Relaxed structures: P63/mmc CrSb(10-10) on Pnma Nd2S3(101)

3 cells of CrSb(10-10) on 1 of Nd2S3(101), with [1-210] along [010]; the film is strained by +4.9% and −2.8% in the plane and −1.2% along its normal. The learned potential PET-MAD placed the film on the substrate, for up to three pairs of terminations. DFT then relaxed up to 6 Å on each side of the interface, with the rest of the substrate held and the rest of the film rigid, and the same atoms of each slab alone.

The interface (24 Cr, 32 Nd, 48 S and 24 Sb atoms), relaxed in r2SCAN+rVV10:
128
Lattice="4.0437 0 0 0 17.3179 0 0 0 56" pbc="T T F"
Nd 1.009 9.821 6.796
S 3.032 11.866 7.012
S 3.033 7.912 7.061
S 3.034 4.715 7.954
Nd 1.013 2.804 8.62
Nd 1.013 6.623 9.037
Nd 1.01 12.854 8.987
S 1.014 15.518 9.186
S 3.037 1.199 9.542
S 1.012 9.787 9.573
S 3.034 12.823 10.945
S 1.012 4.17 11.077
S 3.035 7.074 11.082
Nd 3.036 15.897 11.093
Nd 3.034 9.918 11.606
Nd 3.035 2.452 12.229
S 1.014 0.459 12.352
S 1.011 14.789 13.218
Nd 1.011 6.345 13.309
S 1.011 11.043 13.312
S 3.033 8.331 14.112
Nd 3.033 13.03 14.115
S 3.033 4.585 14.206
S 3.033 1.567 15.019
Nd 1.011 16.87 15.2
Nd 1.011 9.454 15.794
Nd 1.011 3.438 16.063
S 1.011 12.302 16.173
S 3.033 15.221 16.285
S 1.011 6.503 16.409
S 3.033 9.642 17.76
S 1.011 0.924 17.884
S 3.033 3.843 17.996
Nd 3.033 12.707 18.106
Nd 3.033 6.691 18.375
Nd 3.033 16.593 18.97
S 1.011 14.578 19.15
S 1.011 11.56 19.963
Nd 1.011 3.116 20.054
S 1.011 7.814 20.057
S 3.033 5.102 20.857
Nd 3.033 9.801 20.86
S 3.033 1.356 20.951
S 3.033 15.656 21.764
Nd 1.011 13.641 21.945
Nd 1.011 6.225 22.539
Nd 1.011 0.209 22.808
S 1.011 9.073 22.918
S 3.033 11.992 23.03
S 1.011 3.274 23.154
S 3.033 6.413 24.505
S 1.011 15.013 24.629
S 3.033 0.614 24.741
Nd 3.033 9.478 24.851
Nd 3.033 3.462 25.119
Nd 3.033 13.364 25.714
S 1.011 11.349 25.895
S 1.011 8.331 26.708
S 1.011 4.585 26.802
Nd 1.011 17.204 26.799
S 3.033 1.873 27.602
Nd 3.033 6.572 27.605
S 3.033 15.445 27.696
S 3.046 12.425 28.501
Nd 1.024 10.441 28.681
Nd 0.991 3.03 29.22
S 1.006 0.085 29.748
S 1.011 5.858 29.723
Nd 1.018 14.265 29.72
S 3.05 8.752 29.814
S 2.983 3.119 31.206
S 1.044 11.696 31.271
Nd 3.027 0.04 31.558
S 3.041 14.727 31.6
Nd 3.036 6.433 31.672
Nd 3.071 10.206 32.37
S 1.046 8.185 32.831
S 1.003 1.006 33.434
S 0.987 4.92 33.401
Nd 3.078 2.993 34.008
Sb 0.245 11.481 35.393
Sb 0.299 5.712 35.741
Sb 0.256 0.031 35.763
Cr 2.281 10.119 36.71
Cr 2.269 12.898 36.676
Cr 2.304 7.26 36.783
Cr 2.275 15.824 36.817
Cr 2.294 1.491 36.877
Cr 2.305 4.26 36.887
Sb 0.253 14.337 37.933
Sb 0.272 8.704 37.952
Sb 0.281 2.87 38.076
Sb 2.317 11.532 39.146
Sb 2.336 5.769 39.191
Sb 2.337 17.286 39.194
Cr 0.307 1.408 40.399
Cr 0.306 4.329 40.4
Cr 0.307 7.213 40.356
Cr 0.296 10.092 40.358
Cr 0.296 12.96 40.36
Cr 0.306 15.834 40.351
Sb 2.324 2.866 41.558
Sb 2.324 8.639 41.558
Sb 2.324 14.412 41.558
Sb 0.302 5.753 42.745
Sb 0.302 11.525 42.745
Sb 0.302 17.298 42.745
Cr 2.324 1.423 43.932
Cr 2.324 4.309 43.932
Cr 2.324 7.196 43.932
Cr 2.324 10.082 43.932
Cr 2.324 12.968 43.932
Cr 2.324 15.855 43.932
Sb 0.302 2.866 45.119
Sb 0.302 8.639 45.119
Sb 0.302 14.412 45.119
Sb 2.324 5.753 46.306
Sb 2.324 11.525 46.306
Sb 2.324 17.298 46.306
Cr 0.302 1.423 47.494
Cr 0.302 4.309 47.494
Cr 0.302 7.196 47.494
Cr 0.302 10.082 47.494
Cr 0.302 12.968 47.494
Cr 0.302 15.855 47.494
Sb 2.324 2.866 48.681
Sb 2.324 8.639 48.681
Sb 2.324 14.412 48.681

The strained slab of P63/mmc CrSb(10-10) alone (24 Cr and 24 Sb atoms), relaxed in r2SCAN+rVV10:
48
Lattice="4.0437 0 0 0 17.3179 0 0 0 26.88" pbc="T T F"
Sb 0.184 0.006 6.938
Sb 0.184 5.778 6.938
Sb 0.184 11.551 6.938
Cr 2.206 1.42 8.115
Cr 2.206 4.365 8.116
Cr 2.206 7.192 8.115
Cr 2.206 10.137 8.116
Cr 2.206 12.965 8.115
Cr 2.206 15.91 8.116
Sb 0.184 2.892 9.261
Sb 0.184 8.665 9.261
Sb 0.184 14.438 9.261
Sb 2.206 0.006 10.485
Sb 2.206 5.779 10.485
Sb 2.206 11.551 10.485
Cr 0.184 1.454 11.66
Cr 0.184 4.331 11.66
Cr 0.184 7.227 11.66
Cr 0.184 10.103 11.66
Cr 0.184 12.999 11.66
Cr 0.184 15.876 11.66
Sb 2.206 2.892 12.846
Sb 2.206 8.665 12.846
Sb 2.206 14.438 12.846
Sb 0.184 0.006 14.034
Sb 0.184 5.779 14.034
Sb 0.184 11.551 14.034
Cr 2.206 1.449 15.221
Cr 2.206 4.336 15.221
Cr 2.206 7.222 15.221
Cr 2.206 10.108 15.221
Cr 2.206 12.995 15.221
Cr 2.206 15.881 15.221
Sb 0.184 2.892 16.408
Sb 0.184 8.665 16.408
Sb 0.184 14.438 16.408
Sb 2.206 0.006 17.595
Sb 2.206 5.779 17.595
Sb 2.206 11.551 17.595
Cr 0.184 1.449 18.782
Cr 0.184 4.336 18.782
Cr 0.184 7.222 18.782
Cr 0.184 10.108 18.782
Cr 0.184 12.995 18.782
Cr 0.184 15.881 18.782
Sb 2.206 2.892 19.969
Sb 2.206 8.665 19.969
Sb 2.206 14.438 19.969
